Relaxed surfaces of MgHBr (R-3m)

Miller indices refer to the conventional cell with roughly a = 3.6 Å, c = 27.7 Å. A slab's termination, or an adsorbate's site, needn't be the most stable one. Unless it was free, the lattice is the bulk crystal's, which may come from another functional.

A (0001) slab (4 Br, 4 H and 4 Mg atoms), relaxed in r2SCAN+rVV10:
12
Lattice="3.7542 0 0 -1.8771 3.2512 0 0 0 28.6222" pbc="T T F"
Br 0 0 7.16
Mg 0 2.167 8.657
H 1.877 1.084 9.302
H 0 2.167 10.529
Mg 1.877 1.084 11.174
Br 0 0 12.671
Br 0 2.167 15.951
Mg 1.877 1.084 17.448
H 0 0 18.094
H 1.877 1.084 19.32
Mg 0 0 19.966
Br 0 2.167 21.462
